Relaxed structures from a DFT study of P substituting for Co at the coincidence interface of Si-terminated CoSi2(111) with Si-terminated 3C-SiC(111)

They can include metastable forms and reference structures, such as a clean host or a free molecule. Learned potentials proposed many of the starting structures, and made any amorphous part.

A periodic cell (C52Co35PSi124), relaxed in r2SCAN with the first 53 atoms held:
212
Lattice="11.2757 0 0 -5.6379 9.765 0 0 0 22.6216" pbc="T T T"
Co 0.56 2.131 0.224
Co 3.724 2.077 0.18
Co 7.621 2.184 0.18
Co 5.58 5.506 0.18
Co -4.067 8.218 0.224
Co 3.518 9.182 0.224
Co -1.726 5.23 0.847
Co 1.977 5.653 0.847
Co -0.24 8.648 0.847
Si 2.005 0.775 1.145
Si 9.608 1.346 1.145
Si 5.312 7.645 1.145
Si 5.624 1.184 1.162
Si 0.259 4.25 1.183
Si 3.857 4.306 1.162
Si 7.444 4.276 1.162
Si -2.081 7.419 1.183
Si 1.834 7.861 1.183
Si 0.004 0 19.827
Si 6.062 1.487 19.945
Si 0.769 2.977 19.949
Si 3.901 3.776 19.945
Si 6.963 4.503 19.945
Si -3.438 7.615 19.949
Si 2.681 8.939 19.949
Si 2.999 0.852 20.002
Si 9.044 2.169 20.002
Si -1.332 5.279 19.962
Si 1.738 5.97 19.962
Si 4.882 6.745 20.002
Si -0.395 8.283 19.962
C -0.994 3.494 20.524
C 2.13 4.197 20.493
C -3.062 5.826 20.493
C 3.115 7.154 20.524
C -2.11 8.883 20.524
C 0.944 9.508 20.493
C 9.593 0.386 20.564
C 1.181 1.268 20.564
C 4.352 2.074 20.629
C 7.309 2.729 20.629
C 5.264 4.963 20.629
C 0.004 6.51 20.604
C 6.151 8.112 20.564
Si 5.642 3.255 22.177
Si 0.004 0 22.281
Si 2.08 3.745 22.298
Si -3.429 6.095 22.298
Si 1.361 9.69 22.298
Si -1.45 3.329 22.35
Si 3.486 6.842 22.35
Si -2.024 9.36 22.35
Si 0.004 6.51 22.529
Si 0.229 2.127 2.624
Si 3.824 2.116 2.604
Si 7.617 2.15 2.6
Si 5.707 5.423 2.602
Si -3.776 8.55 2.634
Si 3.777 8.805 2.623
Si 2.048 5.31 2.983
Si -1.758 5.415 3.003
Si 0.171 8.658 2.985
Co 2.024 0.951 3.403
Co 5.754 1.083 3.427
Co 9.551 1.162 3.392
Co 7.6 4.327 3.407
Co 2.045 7.532 3.449
Co -1.783 7.616 3.43
Co 5.609 7.578 3.394
Co 3.94 4.226 3.458
Co 0.132 4.274 3.49
Si 7.693 0.023 4.238
Si -3.718 6.501 4.235
Si -5.539 9.732 4.224
Si 2.043 3.131 4.258
Si -1.771 3.236 4.292
Si 5.809 3.203 4.281
Si 3.894 6.41 4.292
Si 0.134 6.478 4.314
Si -1.746 9.756 4.304
Si 2.029 1.024 5.735
Si 9.589 1.048 5.732
Si 5.771 7.548 5.729
Si 5.796 1.008 5.752
Si 0.198 4.298 5.793
Si 3.981 4.285 5.76
Si 7.707 4.267 5.752
Si -1.743 7.547 5.762
Si 2.046 7.557 5.764
Co -3.596 6.432 6.522
Co -5.454 9.705 6.537
Co 2.047 9.715 6.52
Co -1.655 3.215 6.562
Co 2.105 3.233 6.562
Co 5.87 3.153 6.577
Co 3.916 6.45 6.554
Co 0.148 6.481 6.572
Co -1.75 9.701 6.595
Si 3.964 2.107 7.204
Si 5.802 5.364 7.232
Si 0.218 2.103 7.287
Si 7.811 2.086 7.324
Si 2.034 5.45 7.336
Si -3.636 8.554 7.332
Si 0.173 8.635 7.331
Si 3.938 8.631 7.305
Si -1.695 5.358 7.377
Si 6.131 3.137 8.782
Si -1.526 3.163 8.842
Si 2.046 3.432 8.771
Si -3.565 6.329 8.822
Si 0.174 6.488 8.848
Si 3.921 6.484 8.809
Si -1.813 9.463 8.793
Si -5.392 9.658 8.815
Si 2.061 9.698 8.785
P 4.025 2.081 9.548
Co 5.805 5.215 9.462
Co 0.466 2.126 9.575
Co 3.951 8.672 9.597
Co 7.955 2.047 9.688
Co 0.061 8.666 9.699
Co -1.613 5.294 9.823
Co 2.045 5.527 9.794
Co -3.632 8.41 9.785
Si 3.913 4.326 10.246
Si 5.682 7.345 10.243
Si -1.708 7.429 10.246
Si 2.164 0.852 10.286
Si 6 1.048 10.278
Si 9.939 1.022 10.32
Si 0.281 4.247 10.276
Si 7.729 4.254 10.25
Si 2.036 7.737 10.272
Si -1.404 5.301 12.252
Si 1.729 5.967 12.293
Si -3.528 7.663 12.321
Si -0.462 8.296 12.34
Si 8.955 2.212 12.398
Si 0.746 3.049 12.422
Si 11.11 0.093 12.468
Si 2.922 0.817 12.5
Si 5.984 1.504 12.536
Si 3.856 3.805 12.516
Si 6.904 4.54 12.469
Si 4.797 6.821 12.466
Si 2.537 8.938 12.466
C -0.031 6.513 12.935
C -1.013 3.518 12.988
C -3.102 5.86 12.991
C -2.201 8.835 13.03
C 9.39 0.485 13.119
C 1.173 1.314 13.081
C 4.254 2.041 13.089
C 7.278 2.766 13.093
C 2.103 4.256 13.062
C 5.183 5.052 13.08
C 3.027 7.214 13.055
C 6.03 8.123 13.072
C 0.817 9.506 13.076
Si -0.952 3.525 14.896
Si 2.113 4.276 14.948
Si -3.07 5.812 14.9
Si -0.034 6.517 14.86
Si 3.008 7.247 14.939
Si -2.199 8.796 14.922
Si 9.455 0.499 14.981
Si 1.221 1.293 14.963
Si 4.275 2.029 14.981
Si 7.318 2.765 14.976
Si 5.181 5.041 14.97
Si 6.045 8.063 14.951
Si 0.819 9.509 14.965
C -0.521 1.779 15.547
C 8.619 4.037 15.547
C 0.371 4.771 15.52
C -1.754 7.039 15.518
C 1.267 7.75 15.537
C -3.926 9.309 15.547
C 4.724 0.271 15.574
C 7.738 1.005 15.594
C 2.54 2.533 15.578
C 5.591 3.277 15.576
C 3.438 5.516 15.577
C 6.487 6.3 15.556
C 4.298 8.51 15.554
Si -0.493 1.77 17.428
Si 0.39 4.771 17.426
Si 6.52 6.286 17.449
Si -1.741 7.032 17.424
Si 1.282 7.749 17.435
Si 4.325 8.499 17.432
Si -3.909 9.301 17.428
Si 4.729 0.265 17.469
Si 7.765 0.981 17.471
Si 2.551 2.539 17.463
Si 5.612 3.268 17.457
Si 8.651 4.01 17.451
Si 3.461 5.526 17.467
C 11.254 0.013 17.977
C -3.458 7.559 18.046
C 2.996 0.806 18.09
C 6.03 1.51 18.072
C 9.053 2.23 18.086
C 0.798 3.019 18.05
C 3.888 3.779 18.069
C 6.929 4.509 18.061
C -1.327 5.278 18.061
C 1.709 6.003 18.064
C 4.802 6.764 18.085
C -0.44 8.27 18.064
C 2.599 8.979 18.053

A periodic cell (C52Co35PSi124), relaxed in r2SCAN with the first 53 atoms held:
212
Lattice="11.2757 0 0 -5.6379 9.765 0 0 0 22.6216" pbc="T T T"
Co 0.56 2.131 0.224
Co 3.724 2.077 0.18
Co 7.621 2.184 0.18
Co 5.58 5.506 0.18
Co -4.067 8.218 0.224
Co 3.518 9.182 0.224
Co -1.726 5.23 0.847
Co 1.977 5.653 0.847
Co -0.24 8.648 0.847
Si 2.005 0.775 1.145
Si 9.608 1.346 1.145
Si 5.312 7.645 1.145
Si 5.624 1.184 1.162
Si 0.259 4.25 1.183
Si 3.857 4.306 1.162
Si 7.444 4.276 1.162
Si -2.081 7.419 1.183
Si 1.834 7.861 1.183
Si 0.004 0 19.827
Si 6.062 1.487 19.945
Si 0.769 2.977 19.949
Si 3.901 3.776 19.945
Si 6.963 4.503 19.945
Si -3.438 7.615 19.949
Si 2.681 8.939 19.949
Si 2.999 0.852 20.002
Si 9.044 2.169 20.002
Si -1.332 5.279 19.962
Si 1.738 5.97 19.962
Si 4.882 6.745 20.002
Si -0.395 8.283 19.962
C -0.994 3.494 20.524
C 2.13 4.197 20.493
C -3.062 5.826 20.493
C 3.115 7.154 20.524
C -2.11 8.883 20.524
C 0.944 9.508 20.493
C 9.593 0.386 20.564
C 1.181 1.268 20.564
C 4.352 2.074 20.629
C 7.309 2.729 20.629
C 5.264 4.963 20.629
C 0.004 6.51 20.604
C 6.151 8.112 20.564
Si 5.642 3.255 22.177
Si 0.004 0 22.281
Si 2.08 3.745 22.298
Si -3.429 6.095 22.298
Si 1.361 9.69 22.298
Si -1.45 3.329 22.35
Si 3.486 6.842 22.35
Si -2.024 9.36 22.35
Si 0.004 6.51 22.529
Si 0.12 2.167 2.623
Si 3.715 2.171 2.601
Si 7.525 2.198 2.605
Si 5.591 5.478 2.603
Si -3.89 8.583 2.61
Si 3.678 8.855 2.617
Si 1.81 5.419 2.99
Si -1.969 5.5 2.981
Si 0.013 8.754 2.987
Co 1.889 1.004 3.406
Co 5.635 1.173 3.426
Co 9.437 1.213 3.418
Co -0.088 4.337 3.445
Co 3.723 4.342 3.414
Co 7.435 4.375 3.425
Co 5.48 7.643 3.403
Co 1.881 7.627 3.457
Co -1.923 7.684 3.45
Si 7.545 0.102 4.246
Si 1.847 3.212 4.236
Si 5.593 3.304 4.219
Si 7.389 6.572 4.216
Si 11.233 0.038 4.277
Si 3.753 0.074 4.273
Si 9.315 3.298 4.311
Si -0.046 6.547 4.3
Si 3.72 6.524 4.289
Si 1.802 1.126 5.737
Si 5.58 1.146 5.731
Si 3.687 4.412 5.737
Si 7.477 4.387 5.739
Si -1.932 7.636 5.74
Si 5.526 7.666 5.728
Si 9.365 1.145 5.765
Si -0.054 4.385 5.76
Si 1.812 7.661 5.76
Co 3.689 0.025 6.548
Co 7.432 0.054 6.535
Co 1.817 3.313 6.536
Co 5.582 3.325 6.481
Co 7.453 6.579 6.495
Co -1.906 3.317 6.592
Co -0.065 6.562 6.559
Co 3.667 6.593 6.579
Co 11.217 0.048 6.67
Si 3.72 2.23 7.154
Si 7.462 2.243 7.216
Si 5.558 5.48 7.172
Si -3.816 8.72 7.163
Si -1.946 5.482 7.326
Si 1.792 5.491 7.343
Si -0.081 8.717 7.33
Si -0.031 2.256 7.397
Si 3.641 8.762 7.372
Si 7.463 6.51 8.731
Si 3.715 0.088 8.762
Si 7.299 0.077 8.809
Si 1.83 3.423 8.816
Si 5.567 3.384 8.755
Si -0.122 6.583 8.825
Si 3.546 6.651 8.813
Si 10.993 0.183 8.893
Si -1.911 3.351 8.861
Co 3.727 2.225 9.367
Co 7.431 2.26 9.435
Co 5.539 5.605 9.391
Co -1.971 5.523 9.72
Co 0.071 2.323 9.838
Co 1.779 5.582 9.79
Co 3.456 8.879 9.794
Co -0.353 8.667 9.851
Si 7.345 4.414 10.147
Si 5.591 1.194 10.158
Si 3.728 4.385 10.151
Si -0.085 4.49 10.22
Si -2.342 7.711 10.241
Si 1.623 7.74 10.214
Si 2.027 1.383 10.348
Si 9.287 1.359 10.276
Si 5.152 7.537 10.322
P -4.393 9.018 10.42
Si -1.299 5.241 12.345
Si 1.747 5.936 12.259
Si -0.359 8.309 12.268
Si 2.72 8.939 12.328
Si 0.789 2.914 12.36
Si 3.919 3.775 12.444
Si 3.023 0.814 12.522
Si 6.087 1.479 12.457
Si 9.123 2.164 12.48
Si 6.989 4.473 12.476
Si 4.86 6.75 12.527
Si -3.343 7.502 12.524
Si -5.521 9.687 12.553
C 0.019 6.511 12.94
C -0.895 3.473 13.039
C 2.14 4.192 12.986
C 3.078 7.187 13.014
C 0.96 9.495 13.002
C 9.624 0.413 13.073
C 4.357 2.026 13.071
C 7.396 2.711 13.075
C 5.258 4.988 13.076
C -2.992 5.732 13.077
C -2.092 8.818 13.054
C 1.296 1.238 13.154
C 6.182 7.961 13.161
Si -0.863 3.489 14.931
Si 2.163 4.235 14.905
Si 0.022 6.503 14.859
Si 3.056 7.22 14.908
Si -2.117 8.777 14.946
Si 0.913 9.488 14.907
Si 9.577 0.449 14.961
Si 1.309 1.25 15.008
Si 4.354 2.006 14.966
Si 7.397 2.721 14.965
Si 5.24 4.992 14.971
Si -2.994 5.736 14.968
Si 6.134 7.982 15.017
C 0.437 4.753 15.519
C 3.486 5.482 15.545
C -1.697 7.009 15.535
C 1.324 7.734 15.521
C 4.812 0.251 15.559
C 7.836 0.964 15.559
C -0.437 1.741 15.564
C 2.613 2.508 15.574
C 5.664 3.24 15.573
C 8.695 3.978 15.578
C 6.553 6.229 15.597
C 4.369 8.459 15.554
C -3.852 9.265 15.579
Si -0.449 1.746 17.439
Si 0.433 4.757 17.425
Si -1.703 7.014 17.436
Si 1.318 7.737 17.425
Si 4.361 8.472 17.434
Si -3.865 9.277 17.449
Si 4.78 0.251 17.459
Si 7.816 0.956 17.453
Si 2.595 2.526 17.461
Si 5.655 3.246 17.456
Si 8.694 3.976 17.47
Si 3.491 5.506 17.452
Si 6.557 6.249 17.475
C 0.836 3.005 18.049
C 2.632 8.962 18.048
C -5.624 9.754 17.98
C 3.037 0.792 18.087
C 6.074 1.492 18.063
C 9.091 2.204 18.091
C 3.923 3.765 18.064
C 6.966 4.481 18.072
C -1.292 5.26 18.063
C 1.741 5.992 18.058
C 4.83 6.74 18.086
C -3.425 7.537 18.057
C -0.407 8.257 18.062

A periodic cell (C52Co35PSi124), relaxed in r2SCAN with the first 53 atoms held:
212
Lattice="11.2757 0 0 -5.6379 9.765 0 0 0 22.6216" pbc="T T T"
Co 0.56 2.131 0.224
Co 3.724 2.077 0.18
Co 7.621 2.184 0.18
Co 5.58 5.506 0.18
Co -4.067 8.218 0.224
Co 3.518 9.182 0.224
Co -1.726 5.23 0.847
Co 1.977 5.653 0.847
Co -0.24 8.648 0.847
Si 2.005 0.775 1.145
Si 9.608 1.346 1.145
Si 5.312 7.645 1.145
Si 5.624 1.184 1.162
Si 0.259 4.25 1.183
Si 3.857 4.306 1.162
Si 7.444 4.276 1.162
Si -2.081 7.419 1.183
Si 1.834 7.861 1.183
Si 0.004 0 19.827
Si 6.062 1.487 19.945
Si 0.769 2.977 19.949
Si 3.901 3.776 19.945
Si 6.963 4.503 19.945
Si -3.438 7.615 19.949
Si 2.681 8.939 19.949
Si 2.999 0.852 20.002
Si 9.044 2.169 20.002
Si -1.332 5.279 19.962
Si 1.738 5.97 19.962
Si 4.882 6.745 20.002
Si -0.395 8.283 19.962
C -0.994 3.494 20.524
C 2.13 4.197 20.493
C -3.062 5.826 20.493
C 3.115 7.154 20.524
C -2.11 8.883 20.524
C 0.944 9.508 20.493
C 9.593 0.386 20.564
C 1.181 1.268 20.564
C 4.352 2.074 20.629
C 7.309 2.729 20.629
C 5.264 4.963 20.629
C 0.004 6.51 20.604
C 6.151 8.112 20.564
Si 5.642 3.255 22.177
Si 0.004 0 22.281
Si 2.08 3.745 22.298
Si -3.429 6.095 22.298
Si 1.361 9.69 22.298
Si -1.45 3.329 22.35
Si 3.486 6.842 22.35
Si -2.024 9.36 22.35
Si 0.004 6.51 22.529
Si 0.06 2.232 2.644
Si 3.67 2.239 2.603
Si 7.478 2.259 2.6
Si 5.541 5.536 2.6
Si -3.942 8.635 2.616
Si 3.62 8.91 2.627
Si -2.053 5.584 2.975
Si 1.709 5.557 2.994
Si -0.098 8.897 2.99
Co 1.84 1.076 3.394
Co 9.378 1.289 3.404
Co -0.163 4.422 3.42
Co 7.361 4.44 3.433
Co 3.623 4.453 3.381
Co 5.415 7.703 3.389
Co 5.581 1.309 3.454
Co -2.003 7.766 3.479
Co 1.765 7.756 3.475
Si 11.181 0.113 4.238
Si 7.47 0.208 4.247
Si 1.781 3.307 4.225
Si 7.306 6.654 4.233
Si 3.702 0.183 4.292
Si 5.485 3.434 4.262
Si 9.24 3.384 4.293
Si 3.627 6.643 4.287
Si -0.139 6.652 4.317
Si 1.736 1.245 5.734
Si 9.253 1.276 5.738
Si -0.124 4.493 5.744
Si 3.606 4.549 5.734
Si 7.355 4.523 5.739
Si 5.43 7.806 5.731
Si 5.488 1.311 5.759
Si -2.048 7.799 5.777
Si 1.705 7.791 5.785
Co 7.341 0.19 6.533
Co 1.745 3.446 6.516
Co 5.481 3.504 6.548
Co 7.324 6.723 6.507
Co 3.631 0.186 6.552
Co 11.1 0.22 6.554
Co 9.276 3.454 6.579
Co -0.177 6.665 6.596
Co 3.561 6.728 6.568
Si 7.355 2.371 7.208
Si -2.098 5.626 7.183
Si -0.089 2.371 7.343
Si 3.618 2.364 7.256
Si 5.422 5.667 7.322
Si -3.925 8.927 7.264
Si -0.174 8.869 7.348
Si 1.739 5.607 7.357
Si 3.582 8.913 7.357
Si 7.11 6.896 8.716
Si 3.586 0.209 8.815
Si 7.233 0.226 8.815
Si 11.031 0.319 8.85
Si 9.337 3.321 8.786
Si 1.777 3.52 8.819
Si 5.449 3.58 8.802
Si -0.074 6.748 8.804
Si 3.525 6.826 8.848
Co 7.365 2.451 9.419
Co 3.655 2.416 9.485
P -2.192 5.647 9.547
Co -4.023 8.951 9.555
Co 5.403 5.868 9.692
Co 3.426 9.023 9.733
Co -0.012 2.484 9.798
Co 1.681 5.694 9.809
Co -0.313 8.749 9.81
Si 5.522 1.292 10.168
Si 3.632 4.55 10.222
Si 7.154 4.54 10.214
Si 1.658 7.868 10.242
Si 1.895 1.299 10.265
Si 9.218 1.438 10.27
Si -2.275 7.829 10.316
Si 5.325 8.064 10.297
Si -0.203 4.624 10.357
Si 1.779 5.914 12.26
Si -0.348 8.278 12.288
Si 2.721 8.906 12.35
Si 0.808 2.84 12.356
Si 4.919 6.631 12.375
Si 3.013 0.747 12.46
Si 6.093 1.442 12.463
Si 9.147 2.115 12.507
Si 3.918 3.709 12.451
Si 7.042 4.416 12.523
Si -1.17 5.15 12.487
Si -3.294 7.446 12.489
Si 5.721 9.577 12.471
C 2.142 4.148 12.991
C 0.074 6.494 12.989
C 3.141 7.136 12.962
C 0.966 9.461 13.016
C 9.628 0.36 13.077
C 1.286 1.145 13.105
C 4.349 1.963 13.065
C 7.42 2.657 13.093
C -0.854 3.385 13.105
C 5.288 4.909 13.076
C -2.914 5.675 13.068
C 6.22 7.866 13.089
C -2.075 8.775 13.056
Si 2.172 4.196 14.903
Si 0.057 6.483 14.89
Si 3.097 7.178 14.878
Si -2.102 8.742 14.94
Si 0.926 9.458 14.919
Si 9.593 0.406 14.961
Si 1.314 1.192 14.974
Si 4.357 1.963 14.958
Si 7.412 2.68 14.98
Si -0.838 3.431 14.971
Si 5.258 4.946 14.963
Si -2.958 5.699 14.969
Si 6.157 7.927 14.966
C 0.454 4.721 15.535
C 3.503 5.444 15.535
C -1.673 6.981 15.542
C 1.364 7.707 15.522
C 4.398 8.416 15.536
C 4.822 0.216 15.563
C 7.853 0.928 15.57
C -0.418 1.688 15.576
C 2.613 2.464 15.559
C 5.673 3.198 15.574
C 8.714 3.941 15.589
C 6.577 6.187 15.581
C -3.843 9.218 15.556
Si -0.437 1.716 17.444
Si 0.444 4.737 17.433
Si 3.501 5.484 17.445
Si -1.692 6.996 17.439
Si 1.339 7.719 17.426
Si 4.377 8.445 17.423
Si -3.86 9.251 17.434
Si 4.787 0.23 17.459
Si 7.827 0.934 17.459
Si 2.598 2.499 17.451
Si 5.66 3.222 17.454
Si 8.703 3.955 17.477
Si 6.569 6.227 17.465
C 2.648 8.944 18.05
C -5.614 9.728 17.982
C 3.04 0.77 18.082
C 6.081 1.473 18.066
C 9.101 2.184 18.094
C 0.843 2.984 18.051
C 3.926 3.744 18.06
C 6.972 4.462 18.072
C -1.284 5.244 18.067
C 1.752 5.976 18.06
C 4.841 6.719 18.081
C -3.417 7.518 18.054
C -0.394 8.24 18.062

A periodic cell (C52Co35PSi124), relaxed in r2SCAN with the first 53 atoms held:
212
Lattice="11.2757 0 0 -5.6379 9.765 0 0 0 22.6216" pbc="T T T"
Co 0.56 2.131 0.224
Co 3.724 2.077 0.18
Co 7.621 2.184 0.18
Co 5.58 5.506 0.18
Co -4.067 8.218 0.224
Co 3.518 9.182 0.224
Co -1.726 5.23 0.847
Co 1.977 5.653 0.847
Co -0.24 8.648 0.847
Si 2.005 0.775 1.145
Si 9.608 1.346 1.145
Si 5.312 7.645 1.145
Si 5.624 1.184 1.162
Si 0.259 4.25 1.183
Si 3.857 4.306 1.162
Si 7.444 4.276 1.162
Si -2.081 7.419 1.183
Si 1.834 7.861 1.183
Si 0.004 0 19.827
Si 6.062 1.487 19.945
Si 0.769 2.977 19.949
Si 3.901 3.776 19.945
Si 6.963 4.503 19.945
Si -3.438 7.615 19.949
Si 2.681 8.939 19.949
Si 2.999 0.852 20.002
Si 9.044 2.169 20.002
Si -1.332 5.279 19.962
Si 1.738 5.97 19.962
Si 4.882 6.745 20.002
Si -0.395 8.283 19.962
C -0.994 3.494 20.524
C 2.13 4.197 20.493
C -3.062 5.826 20.493
C 3.115 7.154 20.524
C -2.11 8.883 20.524
C 0.944 9.508 20.493
C 9.593 0.386 20.564
C 1.181 1.268 20.564
C 4.352 2.074 20.629
C 7.309 2.729 20.629
C 5.264 4.963 20.629
C 0.004 6.51 20.604
C 6.151 8.112 20.564
Si 5.642 3.255 22.177
Si 0.004 0 22.281
Si 2.08 3.745 22.298
Si -3.429 6.095 22.298
Si 1.361 9.69 22.298
Si -1.45 3.329 22.35
Si 3.486 6.842 22.35
Si -2.024 9.36 22.35
Si 0.004 6.51 22.529
Si 0.164 2.139 2.624
Si 3.756 2.14 2.608
Si 7.557 2.17 2.603
Si 5.632 5.449 2.606
Si -3.851 8.562 2.623
Si 3.716 8.826 2.62
Si 1.89 5.358 2.991
Si -1.9 5.457 2.995
Si 0.067 8.691 2.991
Co 1.942 0.97 3.414
Co 5.678 1.113 3.427
Co 9.479 1.184 3.403
Co 3.797 4.289 3.435
Co 7.488 4.343 3.424
Co 1.943 7.572 3.449
Co 5.526 7.608 3.404
Co -0.011 4.295 3.47
Co -1.881 7.647 3.457
Si 7.603 0.052 4.24
Si 5.662 3.247 4.234
Si 7.447 6.536 4.242
Si 3.799 0.025 4.314
Si 1.919 3.162 4.264
Si 9.38 3.263 4.307
Si 0.015 6.505 4.31
Si 3.786 6.47 4.299
Si -5.627 9.763 4.269
Si 5.658 1.065 5.743
Si 9.446 1.091 5.742
Si 7.551 4.331 5.747
Si 3.78 4.361 5.748
Si 5.624 7.62 5.744
Si 1.873 1.046 5.756
Si 0.037 4.326 5.782
Si -1.879 7.594 5.774
Si 1.898 7.603 5.757
Co 5.658 3.243 6.503
Co -3.745 6.502 6.529
Co 1.898 9.755 6.533
Co 0.009 0.004 6.626
Co -1.819 3.258 6.584
Co 1.924 3.253 6.582
Co 0.011 6.51 6.566
Co 3.752 6.535 6.58
Co -1.881 9.745 6.607
Si 3.809 2.152 7.181
Si 7.571 2.166 7.203
Si 5.641 5.436 7.192
Si -1.862 5.419 7.35
Si 1.889 5.465 7.33
Si -3.794 8.633 7.349
Si 0.022 8.665 7.332
Si 0.043 2.155 7.375
Si 3.769 8.706 7.382
Si 5.824 3.312 8.697
Si 1.838 3.401 8.793
Si 7.545 6.43 8.818
Si -0.003 6.509 8.828
Si 3.729 6.604 8.839
Si -1.949 9.515 8.806
Si 1.857 9.756 8.793
Si -1.76 3.24 8.852
Si -5.634 9.762 8.931
Co 7.565 2.17 9.441
Co 5.601 5.386 9.422
P 3.839 2.127 9.537
Co 0.255 2.193 9.849
Co -1.795 5.358 9.78
Co 1.893 5.504 9.774
Co -3.806 8.541 9.76
Co -0.103 8.658 9.77
Co 3.681 8.816 9.842
Si 5.788 1.083 10.216
Si 7.506 4.348 10.18
Si 0.07 4.36 10.246
Si 3.789 4.372 10.222
Si 1.831 7.67 10.199
Si 9.471 1.268 10.282
Si -1.923 7.471 10.253
Si 5.502 7.492 10.254
Si 2.01 0.926 10.36
Si -1.36 5.283 12.278
Si 1.738 5.944 12.275
Si -0.384 8.299 12.277
Si 2.694 8.946 12.344
Si 0.768 2.962 12.356
Si -3.44 7.612 12.366
Si 2.992 0.793 12.501
Si 6.061 1.494 12.492
Si 9.084 2.195 12.463
Si 3.895 3.786 12.487
Si 6.957 4.501 12.462
Si 4.845 6.774 12.454
Si 11.265 0.004 12.619
C 0 6.51 12.925
C -0.933 3.51 13.018
C 2.122 4.212 13.012
C -3.053 5.814 13.01
C 3.069 7.2 13.006
C -2.128 8.816 13.03
C 0.93 9.499 13.003
C 9.538 0.463 13.119
C 1.256 1.267 13.129
C 4.321 2.026 13.069
C 7.364 2.735 13.073
C 5.231 5.014 13.072
C 6.111 8.041 13.106
Si 0.001 6.51 14.85
Si -0.893 3.516 14.913
Si 2.142 4.253 14.918
Si -3.027 5.781 14.917
Si 3.043 7.233 14.905
Si -2.144 8.778 14.92
Si 0.887 9.495 14.914
Si 9.532 0.479 14.993
Si 1.281 1.269 15.001
Si 4.328 2.014 14.964
Si 7.372 2.744 14.963
Si 5.218 5.014 14.961
Si 6.097 8.019 14.988
C 4.783 0.256 15.549
C 0.415 4.765 15.519
C 3.469 5.498 15.548
C -1.717 7.021 15.52
C 1.307 7.741 15.514
C 7.797 0.985 15.571
C -0.464 1.766 15.562
C 2.591 2.52 15.571
C 5.639 3.256 15.566
C 8.665 4.013 15.552
C 6.526 6.263 15.569
C 4.341 8.483 15.553
C -3.877 9.281 15.56
Si -0.464 1.761 17.439
Si 0.418 4.766 17.425
Si -1.717 7.021 17.426
Si 1.306 7.743 17.422
Si 4.347 8.483 17.434
Si -3.879 9.286 17.438
Si 4.763 0.255 17.454
Si 7.795 0.968 17.461
Si 2.581 2.532 17.461
Si 5.64 3.256 17.452
Si 8.677 3.996 17.455
Si 3.48 5.516 17.453
Si 6.543 6.267 17.459
C 0.002 0 17.976
C 0.825 3.014 18.049
C -3.436 7.546 18.049
C 2.619 8.971 18.048
C 3.024 0.797 18.083
C 6.057 1.5 18.063
C 9.076 2.219 18.084
C 3.911 3.773 18.062
C 6.952 4.495 18.062
C -1.305 5.269 18.059
C 1.73 5.999 18.058
C 4.82 6.75 18.083
C -0.418 8.262 18.057
